Relaxed surfaces of Al7ZnRu5 (P-1)

Miller indices refer to the conventional cell with roughly a = 6.7 Å, b = 6.7 Å, c = 9.0 Å, alpha = 90.0°, beta = 72.7°, gamma = 66.4°. A slab's termination, or an adsorbate's site, needn't be the most stable one. Unless it was free, the lattice is the bulk crystal's, which may come from another functional.

A (114) slab (70 Al, 50 Ru and 10 Zn atoms), relaxed in r2SCAN:
130
Lattice="7.2614 0 0 -1.8165 22.5403 0 0 0 23.2491" pbc="T T F"
Al 2.872 6.17 6.959
Al 0.107 8.024 7.116
Zn 2.592 3.548 7.173
Al 5.132 12.211 7.2
Al 5.365 14.93 7.167
Zn 0.537 20.81 7.215
Al 5.222 4.452 7.293
Al 0.498 13.153 7.329
Al 2.77 16.645 7.277
Al 5.249 19.895 7.262
Al 3.036 21.844 7.276
Al 2.505 0.887 7.446
Ru 4.852 1.839 7.365
Al 0.072 2.606 7.381
Ru 5.142 6.948 7.376
Ru 2.545 8.632 7.434
Al 5.017 9.447 7.377
Ru 0.047 10.614 7.36
Al 2.523 11.287 7.359
Ru 0.457 15.652 7.424
Al 0.434 18.161 7.441
Ru -1.676 22.445 7.436
Ru 0.539 5.409 7.525
Ru 3.063 13.905 7.459
Ru 5.181 17.412 7.497
Ru 2.787 19.291 7.55
Al 6.174 1.013 9.312
Al 1.41 7.023 9.287
Al 1.449 9.739 9.335
Al 3.702 2.701 9.394
Ru 3.593 5.294 9.372
Al 3.95 7.891 9.409
Ru 3.877 10.456 9.437
Al 1.517 14.714 9.399
Al -0.757 16.599 9.425
Ru 1.311 1.754 9.516
Ru 6.15 3.535 9.465
Al 6.124 6.088 9.473
Ru 6.423 8.713 9.548
Al 6.29 11.342 9.486
Ru 1.437 12.231 9.527
Ru -1.009 13.969 9.501
Zn 4.003 15.615 9.45
Ru -0.787 19.197 9.504
Zn 4.167 20.902 9.507
Al 1.293 4.267 9.607
Al 3.88 12.964 9.602
Ru 1.721 17.292 9.615
Al 4.085 18.259 9.564
Al 1.668 19.942 9.618
Al -0.55 21.787 9.567
Ru 3.815 0.095 9.67
Al 4.941 4.509 11.415
Ru 2.422 8.725 11.526
Al 4.917 9.503 11.498
Al 2.699 11.37 11.544
Ru 7.01 0.093 11.589
Al 4.832 1.773 11.625
Al 0.123 2.684 11.578
Ru 0.093 5.22 11.609
Al 2.51 6.092 11.578
Ru 4.904 7.001 11.57
Zn 0.195 10.391 11.622
Ru 5.165 12.081 11.646
Al 0.293 13.043 11.625
Ru 2.683 14.005 11.603
Zn 0.392 15.695 11.627
Al 0.501 18.369 11.553
Ru 0.494 20.867 11.64
Al 2.281 0.863 11.671
Ru 2.655 3.454 11.66
Al 0.085 7.718 11.697
Al 5.15 14.716 11.705
Ru 5.427 17.362 11.723
Ru 2.944 19.085 11.679
Al 5.338 19.994 11.671
Al 2.932 16.583 11.751
Al 2.907 21.577 11.834
Ru 5.85 3.451 13.579
Al 6.18 6.144 13.631
Ru 6.128 8.794 13.635
Al 3.969 13.123 13.647
Al -0.706 21.82 13.642
Ru 1.093 1.792 13.733
Al 1.137 4.299 13.682
Zn 3.682 5.185 13.742
Ru 1.374 6.89 13.745
Al 3.764 7.827 13.685
Ru 1.596 12.117 13.748
Ru -0.85 13.856 13.723
Ru 1.425 17.374 13.701
Ru 3.515 0.011 13.784
Al 1.344 9.487 13.824
Zn 3.845 10.471 13.799
Al 1.558 14.744 13.764
Ru 3.972 15.631 13.812
Al 3.899 18.195 13.84
Al 1.724 19.999 13.777
Al 5.962 0.845 13.855
Al 3.491 2.533 13.937
Al 6.331 11.372 13.85
Al -0.862 16.347 13.914
Ru 4.255 20.792 13.877
Al -0.823 19.063 13.963
Ru 5.061 6.796 15.699
Ru 0.048 20.677 15.724
Al -0.101 2.659 15.803
Ru 2.263 3.642 15.813
Al 0.153 7.925 15.808
Ru 2.668 8.674 15.753
Ru 0.13 10.435 15.825
Ru 4.785 12.182 15.79
Ru 5.303 17.454 15.816
Al 2.331 0.94 15.868
Ru 4.812 1.707 15.884
Al 0.088 12.933 15.92
Al 5.325 14.799 15.89
Ru 0.54 15.472 15.889
Al 2.832 16.64 15.872
Ru 2.706 19.138 15.873
Al 4.812 4.242 15.973
Zn 0.05 5.277 16.034
Al 2.599 6.191 15.987
Al 5.078 9.442 15.972
Al 2.717 13.875 16.049
Al 2.626 21.635 15.956
Al 2.484 11.157 16.082
Al 0.48 18.062 16.133
Zn 5.257 22.538 16.076
Al 4.976 19.917 16.291

A (310) slab (70 Al, 50 Ru and 10 Zn atoms), relaxed in r2SCAN:
130
Lattice="9.0726 0 0 1.7976 18.0283 0 0 0 23.2432" pbc="T T F"
Zn 7.902 3.486 7.14
Al 3.299 9.561 7.148
Al 4.229 12.766 7.06
Al 10.163 16.758 7.065
Al 6.278 5.548 7.216
Al 7.372 8.453 7.243
Al 9.561 13.775 7.161
Zn 6.927 13.149 7.292
Al 3.792 17.342 7.27
Ru 7.033 0.804 7.404
Al 0.386 1.408 7.353
Ru 2.869 1.821 7.382
Al 5.333 2.742 7.411
Al 1.46 4.112 7.394
Ru 3.904 4.807 7.387
Ru 8.749 6.083 7.443
Al 2.362 6.886 7.362
Ru 4.949 7.71 7.397
Ru 9.898 8.945 7.366
Al 8.454 11.005 7.389
Ru 1.971 11.781 7.442
Al 5.397 15.225 7.425
Al 6.472 17.975 7.398
Ru 5.693 10.679 7.541
Ru 2.806 14.859 7.467
Ru 7.906 15.724 7.498
Al 4.308 6.303 9.309
Al 1.23 10.397 9.34
Al 3.878 11.096 9.339
Al 3.402 3.37 9.358
Zn 6.962 6.885 9.446
Al 9.537 7.541 9.351
Ru 8.922 12.57 9.442
Ru 4.835 13.678 9.442
Zn 9.866 15.274 9.411
Al 8.283 17.369 9.408
Ru 1.779 17.844 9.421
Al 7.499 2.082 9.459
Ru 0.913 2.69 9.491
Ru 1.924 5.514 9.527
Ru 2.896 8.447 9.548
Al 5.424 8.97 9.493
Ru 7.902 9.579 9.542
Al 2.317 13.204 9.469
Ru 5.84 16.625 9.502
Al 2.529 0.708 9.587
Ru 5.03 1.416 9.562
Ru 5.92 4.275 9.604
Al 8.529 4.768 9.551
Al 6.53 11.729 9.606
Al 7.294 14.584 9.619
Al 3.44 15.867 9.613
Al 0.557 1.297 11.511
Al 1.304 4.154 11.514
Ru 4.925 7.406 11.54
Al 8.361 11.102 11.549
Ru 1.835 11.603 11.543
Al 5.327 15.188 11.546
Al 4.416 0.023 11.555
Ru 7.994 3.315 11.642
Al 3.961 4.817 11.622
Ru 9.002 6.319 11.601
Al 2.403 6.92 11.582
Zn 9.947 8.994 11.571
Ru 5.898 10.359 11.614
Ru 6.914 13.193 11.633
Al 9.397 13.831 11.622
Ru 2.807 14.469 11.611
Ru 3.823 17.303 11.629
Zn 7.049 0.639 11.672
Ru 2.998 2.228 11.703
Al 5.52 2.713 11.661
Al 6.619 5.479 11.729
Al 7.366 8.336 11.732
Al 3.507 9.61 11.688
Al 4.394 12.473 11.697
Ru 7.886 16.059 11.7
Al 10.432 16.56 11.694
Ru 2.003 5.358 13.639
Al 6.28 11.795 13.63
Al 2.426 13.078 13.624
Al 3.191 15.932 13.637
Ru 0.021 0.055 13.701
Ru 5.027 1.186 13.695
Ru 5.999 4.119 13.717
Al 8.467 4.866 13.692
Ru 2.893 8.217 13.681
Al 5.394 8.925 13.656
Ru 3.881 11.036 13.741
Al 2.499 0.663 13.75
Zn 0.961 2.749 13.797
Ru 7.01 6.943 13.752
Al 9.496 7.551 13.784
Ru 7.941 9.818 13.822
Al 1.437 10.292 13.835
Zn 8.928 12.388 13.833
Ru 4.886 13.984 13.801
Al 7.404 14.458 13.774
Ru 9.871 15.092 13.801
Al 7.458 2.092 13.892
Al 3.615 3.331 13.934
Al 4.521 6.264 13.885
Al 5.843 16.566 13.904
Al 8.491 17.265 13.903
Ru 1.815 11.938 15.745
Ru 4.028 16.983 15.702
Ru 2.974 1.923 15.846
Ru 8.247 3.55 15.8
Al 6.463 5.522 15.849
Al 2.59 6.891 15.832
Ru 0.89 8.83 15.839
Al 3.248 9.687 15.845
Al 4.324 12.437 15.818
Ru 6.914 12.803 15.776
Ru 7.75 15.88 15.802
Ru 7.098 0.689 15.878
Al 5.561 2.747 15.881
Ru 4.019 4.827 15.856
Ru 5.054 7.812 15.861
Al 7.537 8.226 15.89
Al 10.339 16.656 15.854
Al 0.551 1.181 16
Al 1.645 4.085 16.027
Al 5.928 10.319 15.973
Zn 2.794 14.513 15.951
Al 4.624 0.072 16.096
Zn 9.093 6.147 16.103
Al 9.232 13.887 16.083
Al 8.63 10.904 16.179
Al 5.492 14.896 16.183

A (231) slab (84 Al, 60 Ru and 12 Zn atoms), relaxed in r2SCAN:
156
Lattice="12.8048 0 0 -1.2648 12.9891 0 0 0 25.2314" pbc="T T F"
Al 10.788 1.685 7.015
Al 3.521 3.44 7.107
Zn 9.942 8.219 7.116
Al 7.575 0.669 7.17
Al 0.711 2.651 7.234
Al 4.155 6.171 7.23
Al 6.492 4.612 7.314
Ru 6.932 7.252 7.34
Al 1.959 7.85 7.342
Ru -0.22 9.227 7.326
Al 0.576 11.663 7.264
Al 3.674 12.79 7.334
Ru 12.714 0.267 7.403
Ru 5.67 2.226 7.418
Zn 11.242 4.262 7.378
Al 8.998 5.686 7.37
Al -0.563 6.711 7.387
Al 4.902 8.865 7.401
Al 7.7 9.791 7.415
Ru 2.761 10.365 7.38
Al 10.612 10.866 7.401
Ru 5.654 11.25 7.41
Ru 8.699 3.011 7.548
Ru 1.621 5.124 7.523
Ru 8.497 12.405 7.455
Ru 2.752 1.083 7.638
Al 9.144 1.225 9.309
Ru 4.752 4.373 9.34
Al 1.376 9.687 9.266
Ru 11.805 2.349 9.395
Zn 2.093 3.253 9.394
Ru 10.573 6.271 9.381
Al 5.574 6.793 9.427
Al 8.467 7.775 9.371
Ru 3.473 8.276 9.444
Al 11.251 8.716 9.365
Al 4.222 10.723 9.381
Al 7.126 11.631 9.353
Al 10.058 12.688 9.426
Al 1.077 0.75 9.482
Al 4.348 1.782 9.451
Al 6.923 2.84 9.474
Al -0.105 4.809 9.52
Ru 7.693 5.324 9.464
Ru 0.611 7.308 9.522
Ru 9.22 10.222 9.464
Zn 2.054 12.239 9.456
Ru 6.382 0.198 9.626
Al 9.791 3.891 9.617
Al 2.721 5.892 9.611
Ru 6.341 9.227 9.642
Ru -0.672 11.138 9.634
Al 6.271 4.739 11.431
Ru 2.655 1.384 11.452
Al 0.543 2.827 11.547
Al 3.427 3.816 11.528
Al 9.138 5.784 11.501
Al 12.003 6.671 11.462
Al 4.694 8.816 11.544
Al -0.102 9.313 11.517
Al 7.916 9.839 11.549
Ru 2.599 10.386 11.475
Zn 5.675 11.327 11.536
Ru 8.4 12.41 11.461
Ru 12.575 0.408 11.564
Al 10.451 1.844 11.565
Ru 5.52 2.35 11.589
Ru 8.372 3.343 11.591
Ru 1.313 5.252 11.604
Zn 6.963 7.322 11.56
Al 2.109 7.75 11.557
Ru 9.98 8.235 11.622
Al 10.497 10.894 11.565
Al 3.478 12.854 11.627
Al 7.648 0.949 11.68
Ru 11.246 4.278 11.717
Ru 4.231 6.241 11.659
Al 0.615 11.974 11.684
Al 4.098 1.72 13.548
Ru 6.271 9.416 13.514
Al 1.234 0.84 13.604
Ru 7.537 5.459 13.61
Ru 0.481 7.453 13.572
Ru 3.399 8.442 13.627
Ru 9.146 10.351 13.641
Ru -0.808 11.344 13.642
Al 9.869 12.745 13.552
Ru 6.207 0.297 13.667
Zn 11.842 2.367 13.695
Al 7.02 2.8 13.666
Al 9.601 3.856 13.683
Al 4.815 4.382 13.715
Al 0.019 4.879 13.687
Al 2.604 5.944 13.675
Zn 10.555 6.373 13.671
Al 8.379 7.91 13.731
Al 1.286 9.878 13.703
Al 4.17 10.867 13.684
Al 7.066 11.85 13.666
Ru 9.117 1.285 13.771
Ru 2.114 3.309 13.756
Al 5.514 7.023 13.769
Al 11.247 8.956 13.801
Ru 2.058 12.31 13.78
Ru 12.401 0.507 15.605
Ru 5.384 2.557 15.597
Ru 11.177 4.467 15.59
Al 1.992 7.802 15.62
Al 7.726 9.803 15.614
Ru 4.101 6.387 15.709
Al 4.818 8.886 15.711
Al 3.636 12.944 15.75
Al 7.459 1.006 15.806
Zn 2.659 1.455 15.775
Ru 8.297 3.473 15.767
Ru 1.239 5.419 15.787
Al 11.943 6.901 15.805
Ru 9.825 8.37 15.767
Zn 2.619 10.442 15.837
Al 10.595 10.855 15.757
Ru 5.712 11.345 15.837
Al 0.364 11.913 15.78
Al 10.391 2.063 15.879
Al 0.491 2.971 15.85
Al 6.266 4.978 15.867
Al 9.05 5.919 15.86
Ru 6.944 7.423 15.851
Ru -0.04 9.322 15.891
Al 8.373 12.47 15.922
Al 3.337 4.008 15.966
Ru 1.96 12.612 17.593
Ru 3.091 8.571 17.708
Ru 8.818 10.683 17.683
Ru 6.068 0.438 17.828
Ru 9.021 1.289 17.777
Ru 11.863 2.444 17.821
Al 6.906 2.829 17.831
Al 9.817 3.903 17.816
Al -0.189 4.829 17.83
Al 5.276 6.983 17.844
Ru -0.958 11.468 17.814
Al 1.039 0.904 17.897
Ru 1.952 3.33 17.852
Ru 4.933 4.467 17.906
Al 2.754 5.845 17.889
Ru 10.585 6.442 17.891
Al 8.519 8.008 17.862
Al 11.025 9.082 17.917
Zn 6.276 9.432 17.853
Al 4.137 2.032 17.968
Al 0.558 7.524 18.001
Al 4.002 11.044 17.998
Al 11.207 0.036 18.061
Zn 7.576 5.475 18.115
Al 1.191 10.254 18.125
Al 6.73 12.009 18.217

A (2-13) slab (84 Al, 60 Ru and 12 Zn atoms), relaxed in r2SCAN:
156
Lattice="9.9882 0 0 -4.2711 16.6019 0 0 0 25.259" pbc="T T F"
Al 5.695 5.205 7.004
Al 0.229 2.734 7.146
Al -1.137 6.412 7.241
Zn 0.307 13.945 7.212
Al 7.65 1.284 7.347
Zn 5.414 2.569 7.316
Al 3.17 3.964 7.263
Al 1.341 7.557 7.271
Al 4.454 8.932 7.264
Ru -2.304 12.73 7.3
Ru 3.148 15.308 7.315
Al -4.259 16.584 7.289
Ru -0.749 8.883 7.414
Ru 2.093 10.033 7.38
Al 7.039 10.136 7.415
Al -0.155 11.333 7.387
Ru 4.862 11.418 7.357
Al 2.645 12.653 7.371
Al 5.325 13.879 7.379
Al -1.914 15.282 7.388
Al 0.731 16.556 7.398
Ru 2.527 1.384 7.538
Ru 7.907 4.002 7.538
Ru 0.94 5.056 7.517
Ru 3.626 6.491 7.461
Ru 6.554 7.487 7.473
Ru 9.229 1.81 9.332
Al 3.367 10.866 9.278
Al 6.27 12.111 9.318
Ru 6.409 0.554 9.442
Ru 4.794 4.415 9.357
Al 7.267 5.702 9.362
Al 5.069 7.034 9.433
Al -2.124 8.349 9.389
Zn 2.864 8.306 9.41
Al 0.645 9.597 9.367
Al -1.177 13.305 9.427
Al 1.808 14.654 9.366
Al 4.161 1.801 9.52
Zn 1.83 3.097 9.456
Al -0.403 4.417 9.496
Al 2.404 5.686 9.476
Ru 1.139 12.154 9.495
Ru 3.948 13.295 9.542
Ru -3.336 14.638 9.452
Ru -0.564 15.842 9.491
Al 4.345 15.843 9.523
Al 1.469 0.476 9.599
Al 6.941 2.994 9.58
Ru 0.113 7.011 9.628
Ru 5.593 9.597 9.612
Ru -1.56 10.811 9.586
Al 5.013 0.015 11.489
Al 7.838 1.203 11.493
Al 3.455 3.789 11.528
Ru 1.109 4.881 11.547
Ru 3.82 6.242 11.522
Ru 6.635 7.48 11.453
Ru 2.198 10.093 11.462
Al 4.802 11.396 11.504
Zn 0.31 14.018 11.503
Al 5.269 14.078 11.504
Al -2.003 15.299 11.536
Ru 2.744 1.298 11.645
Al 0.401 2.395 11.615
Ru 5.552 2.447 11.603
Ru 8.288 3.723 11.578
Al 1.618 7.478 11.63
Al 4.37 8.701 11.643
Zn -0.671 8.783 11.569
Al 7.088 10.075 11.587
Al -0.142 11.396 11.569
Al 2.524 12.696 11.556
Ru -4.225 16.535 11.619
Al 6.02 4.97 11.668
Al -1.147 6.17 11.662
Ru -2.508 12.708 11.68
Ru 2.96 15.286 11.691
Al 6.904 3.172 13.616
Al -0.333 4.395 13.629
Al 2.433 5.703 13.597
Al 5.254 6.904 13.591
Al 0.884 9.478 13.644
Ru -1.459 10.575 13.614
Ru 1.239 11.941 13.64
Ru 4.042 13.189 13.568
Ru -0.477 15.767 13.579
Al 1.428 0.477 13.69
Al 4.186 1.798 13.672
Zn 1.956 3.091 13.69
Ru 7.453 5.632 13.737
Ru 0.177 6.992 13.712
Al 7.819 8.084 13.731
Ru 2.985 8.151 13.681
Ru 5.722 9.427 13.656
Al -0.983 13.176 13.723
Al 4.479 15.779 13.703
Al 6.472 0.477 13.755
Ru 9.076 1.78 13.797
Ru 4.639 4.394 13.806
Al 3.436 10.671 13.766
Al 6.261 11.858 13.77
Al 1.733 14.398 13.755
Zn -3.296 14.457 13.756
Ru 5.681 2.276 15.647
Ru 1.173 4.862 15.631
Ru 2.845 1.063 15.673
Al 4.333 8.879 15.679
Al 7.113 10.073 15.739
Al -0.184 11.397 15.66
Al 2.658 12.632 15.736
Ru 3.055 15.181 15.717
Zn 8.41 3.568 15.849
Al 6.205 4.839 15.826
Al -1.118 6.188 15.783
Al 1.689 7.456 15.763
Zn -0.544 8.777 15.803
Ru 4.864 11.319 15.817
Ru -2.422 12.633 15.768
Ru 0.35 13.837 15.807
Al -1.808 15.17 15.832
Ru -4.124 16.322 15.764
Al 0.64 2.276 15.892
Al 3.41 3.524 15.87
Al 4.007 6.171 15.897
Ru 6.48 7.459 15.902
Ru 2.045 10.064 15.927
Al 5.195 13.821 15.893
Al 0.733 16.364 15.941
Al 7.907 1.007 15.981
Ru 0.345 6.817 17.742
Ru 3.367 7.871 17.721
Ru -1.241 10.49 17.721
Al 4.235 1.738 17.844
Ru 2.034 2.991 17.845
Ru 4.719 4.386 17.786
Ru 7.648 5.382 17.798
Al 1.441 0.541 17.872
Ru 6.412 0.455 17.902
Ru 9.181 1.841 17.879
Zn 5.859 9.304 17.943
Al 3.624 10.589 17.912
Al 6.272 11.919 17.861
Al -1.072 13.193 17.871
Ru 3.854 13.167 17.944
Al 1.677 14.596 17.88
Al 4.358 15.823 17.888
Al 6.82 2.942 17.995
Al -0.056 4.317 17.988
Al 2.422 5.461 18.018
Al -1.884 7.91 17.996
Al 1.274 11.891 17.97
Zn -3.293 14.53 18.047
Ru -0.682 15.745 17.959
Al 1.056 9.139 18.113
Al 5.579 6.668 18.255

A (101) slab (56 Al, 40 Ru and 8 Zn atoms), relaxed in r2SCAN:
104
Lattice="9.9882 0 0 4.7987 12.1483 0 0 0 25.9662" pbc="T T F"
Al 11.827 9.587 7.031
Al 9.022 8.634 7.391
Ru 11.057 7.356 7.738
Al 8.723 1.331 7.843
Ru 3.667 1.392 7.803
Al 6.136 7.391 7.848
Zn 8.434 6.187 7.948
Zn 1.064 0.392 8.107
Al 5.902 0.251 8.2
Al 3.386 6.279 8.212
Ru 13.023 11.182 8.425
Ru 5.719 5.099 8.483
Al 10.743 5.004 8.584
Al 8.079 11.246 8.652
Ru 2.973 3.877 8.986
Al 5.215 10.016 8.973
Ru 10.261 10.016 8.995
Al 7.904 3.899 9.055
Ru 7.499 8.829 9.335
Ru 10.168 2.643 9.381
Al 5.128 2.733 9.487
Al 12.51 8.767 9.467
Al 2.505 1.595 9.922
Ru 7.346 1.58 9.864
Ru 4.793 7.642 9.886
Al 9.874 7.657 9.88
Al 9.487 0.317 10.344
Al 6.96 6.392 10.281
Ru 12.057 6.422 10.438
Ru 4.645 0.341 10.461
Al 4.362 5.234 10.633
Al 11.734 11.323 10.624
Ru 9.265 5.328 10.762
Ru 6.607 11.409 10.784
Al 11.497 4.066 11.012
Al 8.84 10.148 11.086
Ru 13.89 10.166 11.214
Ru 6.556 4.109 11.257
Al 8.776 2.907 11.5
Al 6.131 9.005 11.513
Ru 11.087 9.016 11.745
Ru 3.712 2.961 11.773
Al 6.004 1.778 11.972
Al 3.426 7.818 11.989
Zn 1.009 1.658 12.105
Zn 8.396 7.74 12.071
Al 3.233 0.415 12.545
Al 10.643 6.526 12.543
Ru 8.188 0.542 12.638
Ru 5.707 6.636 12.61
Al 2.947 5.295 12.985
Al 8.007 5.316 12.983
Al 5.31 11.384 12.983
Al 10.37 11.406 12.982
Ru 10.319 4.01 13.328
Al 5.285 4.138 13.421
Ru 7.61 10.064 13.357
Al 12.663 10.175 13.424
Zn 7.51 2.895 13.861
Zn 4.921 8.961 13.896
Al 2.515 2.774 13.994
Al 9.891 8.883 13.977
Ru 4.807 1.591 14.193
Ru 12.218 7.685 14.221
Al 9.731 1.646 14.466
Al 7.186 7.696 14.453
Ru 1.962 0.443 14.709
Ru 9.416 6.535 14.752
Al 4.477 6.553 14.88
Al 7.009 0.487 14.954
Ru 6.71 5.291 15.182
Ru 14.041 11.373 15.205
Al 11.571 5.378 15.342
Al 8.955 11.466 15.333
Ru 3.873 4.211 15.505
Ru 11.249 10.278 15.529
Al 9.019 4.235 15.622
Al 6.357 10.309 15.686
Al 6.013 2.957 16.044
Ru 11.161 2.973 16.103
Al 13.431 9.044 16.087
Ru 8.524 9.058 16.08
Al 3.39 1.819 16.48
Al 10.796 7.934 16.499
Ru 8.339 1.91 16.585
Ru 5.818 7.871 16.631
Al 0.615 0.653 16.912
Ru 5.545 0.676 16.98
Ru 3.056 6.684 16.971
Al 8.102 6.684 16.993
Al 5.238 5.454 17.314
Al 12.562 11.697 17.383
Ru 10.282 5.518 17.542
Ru 7.598 11.601 17.483
Al 2.617 4.302 17.766
Al 9.931 10.421 17.754
Zn 7.454 4.16 17.86
Zn 4.883 10.513 18.019
Al 9.784 3.221 18.124
Al 7.181 9.309 18.118
Ru 4.851 3.16 18.163
Ru 12.249 9.345 18.228
Al 4.295 8.067 18.575
Al 11.479 7.114 18.935
